Relaxed structures: P4/nmm TaMoN(001) on P-3m1 SrMg2Sb2(10-11)

9 cells of TaMoN(001) on 2 of SrMg2Sb2(10-11), with [100] along [2-1-1-3]; the film is strained by +2.4% and −4.3% in the plane and +1.0% along its normal. The learned potential PET-MAD placed the film on the substrate, for up to three pairs of terminations. DFT then relaxed up to 6 Å on each side of the interface, with the rest of the substrate held and the rest of the film rigid, and the same atoms of each slab alone.

The interface (28 Mg, 36 Mo, 36 N, 28 Sb, 14 Sr and 36 Ta atoms), relaxed in r2SCAN+rVV10:
178
Lattice="2.3568 8.8251 0 -9.4272 0 0 0 0 53.76" pbc="T T F"
Mg -4.714 2.51 7.289
Mg 0 2.51 7.289
Sb -7.07 3.942 7.648
Sb -2.357 3.942 7.648
Sr -4.714 6.354 8.007
Sr 0 6.354 8.007
Sb -7.071 8.712 8.165
Sb -2.357 8.712 8.165
Mg -7.07 1.259 9.051
Mg -2.356 1.259 9.051
Mg -7.068 4.345 10.5
Mg -2.354 4.345 10.5
Sb -4.714 5.801 11.293
Sb 0 5.801 11.293
Sr -7.071 8.229 11.558
Sr -2.357 8.229 11.558
Sb -7.07 1.799 11.847
Sb -2.357 1.799 11.847
Mg -4.714 3.223 12.639
Mg 0 3.223 12.639
Mg -4.714 6.258 14.125
Mg 0 6.258 14.125
Sb -7.07 7.683 14.916
Sb -2.357 7.683 14.916
Sr -7.07 1.272 15.191
Sr -2.357 1.272 15.191
Sb -4.714 3.687 15.466
Sb 0 3.687 15.466
Mg -7.07 5.111 16.258
Mg -2.357 5.111 16.258
Mg -7.07 8.147 17.744
Mg -2.357 8.147 17.744
Sb -7.07 0.746 18.536
Sb -2.357 0.746 18.536
Sr -4.714 3.161 18.811
Sr 0 3.161 18.811
Sb -7.07 5.575 19.085
Sb -2.357 5.575 19.085
Mg -4.714 7 19.877
Mg 0 7 19.877
Mg -7.07 1.21 21.363
Mg -2.357 1.21 21.363
Sb -4.714 2.634 22.155
Sb 0 2.634 22.155
Sr -7.07 5.049 22.43
Sr -2.357 5.049 22.43
Sb -4.714 7.463 22.705
Sb 0 7.463 22.705
Mg -4.714 0.063 23.496
Mg 0 0.063 23.496
Mg -4.714 3.098 24.982
Mg 0 3.098 24.982
Sb -7.07 4.522 25.774
Sb -2.357 4.522 25.774
Sr -4.694 6.933 26.08
Sr -0.013 6.925 26.061
Sb -0.009 0.483 26.299
Sb -4.694 0.526 26.351
Mg -7.096 1.904 27.048
Mg -2.319 1.956 27.061
Mg -7.08 5.05 28.6
Mg -2.33 5.058 28.565
Sb -0.013 6.417 29.514
Sb -4.683 6.458 29.523
Sr -0.036 0.021 29.66
Sr -2.3 8.707 29.77
Sb -7.101 2.286 29.851
Sb -2.277 2.422 29.866
Mg -4.725 3.712 30.189
Mg 0.075 3.837 30.506
N -0.541 1.03 32.644
N 0.245 4.025 32.597
N -1.871 7.993 32.575
N -7.098 0.087 32.709
N -2.65 5.002 32.674
N 1.054 6.973 32.722
N -3.468 2.05 32.811
N -6.298 3.069 32.839
N -5.551 5.976 32.804
Ta -0.82 6.021 32.923
Ta -8.121 2.035 32.976
Ta -1.64 3.021 32.969
Ta -3.706 6.941 32.97
Ta -2.38 0.103 33.055
Ta -5.296 1.114 33.117
Ta -4.465 4.057 33.11
Ta -7.353 5.003 33.107
Ta -6.55 7.922 33.132
Mo 0.216 4.017 34.831
Mo -1.867 7.933 34.84
Mo -7.094 0.098 34.91
Mo -0.546 1.088 34.872
Mo -2.62 5.014 34.88
Mo 0.995 6.957 34.905
Mo -3.418 2.058 34.95
Mo -6.335 3.04 34.971
Mo -5.519 5.989 34.965
Mo -2.386 0.092 36.426
Mo -5.268 1.069 36.438
Mo -8.163 2.058 36.434
Mo -1.584 3.046 36.43
Mo -4.469 4.023 36.439
Mo -7.383 4.999 36.435
Mo -0.819 5.979 36.426
Mo -3.678 6.966 36.437
Mo -6.579 7.947 36.433
Ta -7.099 0.097 38.279
Ta -0.553 1.078 38.279
Ta -3.433 2.058 38.279
Ta -6.314 3.039 38.279
Ta 0.233 4.019 38.279
Ta -2.648 5 38.279
Ta -5.528 5.981 38.279
Ta 1.019 6.961 38.279
Ta -1.862 7.942 38.279
N -2.386 0.097 38.629
N -5.267 1.077 38.629
N -8.147 2.058 38.629
N -1.601 3.039 38.629
N -4.481 4.019 38.629
N -7.362 5 38.629
N -0.815 5.98 38.629
N -3.696 6.961 38.629
N -6.576 7.941 38.629
N -7.101 0.097 40.551
N -0.554 1.078 40.551
N -3.434 2.058 40.551
N -6.315 3.039 40.551
N 0.232 4.019 40.551
N -2.649 5 40.551
N -5.529 5.981 40.551
N 1.017 6.961 40.551
N -1.863 7.942 40.551
Ta -2.386 0.098 40.901
Ta -5.267 1.078 40.901
Ta -8.147 2.059 40.901
Ta -1.601 3.039 40.901
Ta -4.481 4.02 40.901
Ta -7.362 5 40.901
Ta -0.815 5.981 40.901
Ta -3.696 6.962 40.901
Ta -6.576 7.942 40.901
Mo -7.104 0.094 42.741
Mo -0.557 1.075 42.741
Mo -3.438 2.055 42.741
Mo -6.318 3.036 42.741
Mo 0.229 4.016 42.741
Mo -2.652 4.997 42.741
Mo -5.533 5.978 42.741
Mo 1.014 6.958 42.741
Mo -1.867 7.939 42.741
Mo -2.389 0.094 44.25
Mo -5.27 1.075 44.25
Mo -8.15 2.055 44.25
Mo -1.604 3.036 44.25
Mo -4.484 4.016 44.25
Mo -7.365 4.997 44.25
Mo -0.818 5.978 44.25
Mo -3.699 6.958 44.25
Mo -6.579 7.939 44.25
Ta -7.103 0.093 46.092
Ta -0.556 1.073 46.092
Ta -3.437 2.054 46.092
Ta -6.317 3.034 46.092
Ta 0.23 4.015 46.092
Ta -2.651 4.995 46.092
Ta -5.532 5.976 46.092
Ta 1.015 6.957 46.092
Ta -1.865 7.937 46.092
N -2.389 0.091 46.468
N -5.27 1.072 46.468
N -8.15 2.052 46.468
N -1.603 3.033 46.468
N -4.484 4.014 46.468
N -7.365 4.994 46.468
N -0.818 5.975 46.468
N -3.698 6.955 46.468
N -6.579 7.936 46.468

The strained slab of P4/nmm TaMoN(001) alone (36 Mo, 36 N and 36 Ta atoms), relaxed in r2SCAN+rVV10:
108
Lattice="2.3568 8.8251 0 -9.4272 0 0 0 0 26.88" pbc="T T F"
N -7.093 0.088 6.531
N -0.546 1.069 6.531
N -3.427 2.049 6.531
N -6.307 3.03 6.531
N 0.239 4.01 6.531
N -2.641 4.991 6.531
N -5.522 5.971 6.531
N 1.025 6.952 6.531
N -1.856 7.933 6.531
Ta -2.379 0.088 6.93
Ta -5.26 1.069 6.93
Ta -8.14 2.049 6.93
Ta -1.594 3.03 6.93
Ta -4.474 4.011 6.93
Ta -7.355 4.991 6.93
Ta -0.808 5.972 6.93
Ta -3.689 6.952 6.93
Ta -6.569 7.933 6.93
Mo -7.093 0.088 8.751
Mo -0.546 1.069 8.751
Mo -3.427 2.049 8.751
Mo -6.307 3.03 8.751
Mo 0.239 4.01 8.751
Mo -2.641 4.991 8.751
Mo -5.522 5.971 8.751
Mo 1.025 6.952 8.751
Mo -1.855 7.933 8.751
Mo -2.379 0.088 10.286
Mo -5.26 1.069 10.286
Mo -8.14 2.049 10.286
Mo -1.594 3.03 10.286
Mo -4.474 4.01 10.286
Mo -7.355 4.991 10.286
Mo -0.808 5.972 10.286
Mo -3.689 6.952 10.286
Mo -6.569 7.933 10.286
Ta -7.093 0.088 12.13
Ta -0.546 1.069 12.13
Ta -3.427 2.049 12.13
Ta -6.307 3.03 12.13
Ta 0.239 4.011 12.13
Ta -2.641 4.991 12.13
Ta -5.522 5.972 12.13
Ta 1.025 6.952 12.13
Ta -1.856 7.933 12.13
N -2.38 0.088 12.479
N -5.26 1.068 12.479
N -8.141 2.049 12.479
N -1.594 3.03 12.479
N -4.475 4.01 12.479
N -7.355 4.991 12.479
N -0.809 5.971 12.479
N -3.689 6.952 12.479
N -6.57 7.932 12.479
N -7.094 0.088 14.401
N -0.548 1.069 14.401
N -3.428 2.049 14.401
N -6.309 3.03 14.401
N 0.238 4.011 14.401
N -2.643 4.991 14.401
N -5.523 5.972 14.401
N 1.024 6.952 14.401
N -1.857 7.933 14.401
Ta -2.38 0.088 14.751
Ta -5.261 1.069 14.751
Ta -8.141 2.05 14.751
Ta -1.595 3.03 14.751
Ta -4.475 4.011 14.751
Ta -7.356 4.991 14.751
Ta -0.809 5.972 14.751
Ta -3.689 6.952 14.751
Ta -6.57 7.933 14.751
Mo -7.097 0.085 16.591
Mo -0.551 1.066 16.591
Mo -3.431 2.046 16.591
Mo -6.312 3.027 16.591
Mo 0.235 4.007 16.591
Mo -2.646 4.988 16.591
Mo -5.526 5.969 16.591
Mo 1.02 6.949 16.591
Mo -1.86 7.93 16.591
Mo -2.383 0.085 18.1
Mo -5.264 1.066 18.1
Mo -8.144 2.046 18.1
Mo -1.597 3.027 18.1
Mo -4.478 4.007 18.1
Mo -7.358 4.988 18.1
Mo -0.812 5.969 18.1
Mo -3.692 6.949 18.1
Mo -6.573 7.93 18.1
Ta -7.096 0.084 19.942
Ta -0.55 1.064 19.942
Ta -3.43 2.045 19.942
Ta -6.311 3.025 19.942
Ta 0.236 4.006 19.942
Ta -2.645 4.986 19.942
Ta -5.525 5.967 19.942
Ta 1.022 6.947 19.942
Ta -1.859 7.928 19.942
N -2.383 0.082 20.318
N -5.263 1.063 20.318
N -8.144 2.043 20.318
N -1.597 3.024 20.318
N -4.478 4.005 20.318
N -7.358 4.985 20.318
N -0.812 5.966 20.318
N -3.692 6.946 20.318
N -6.573 7.927 20.318
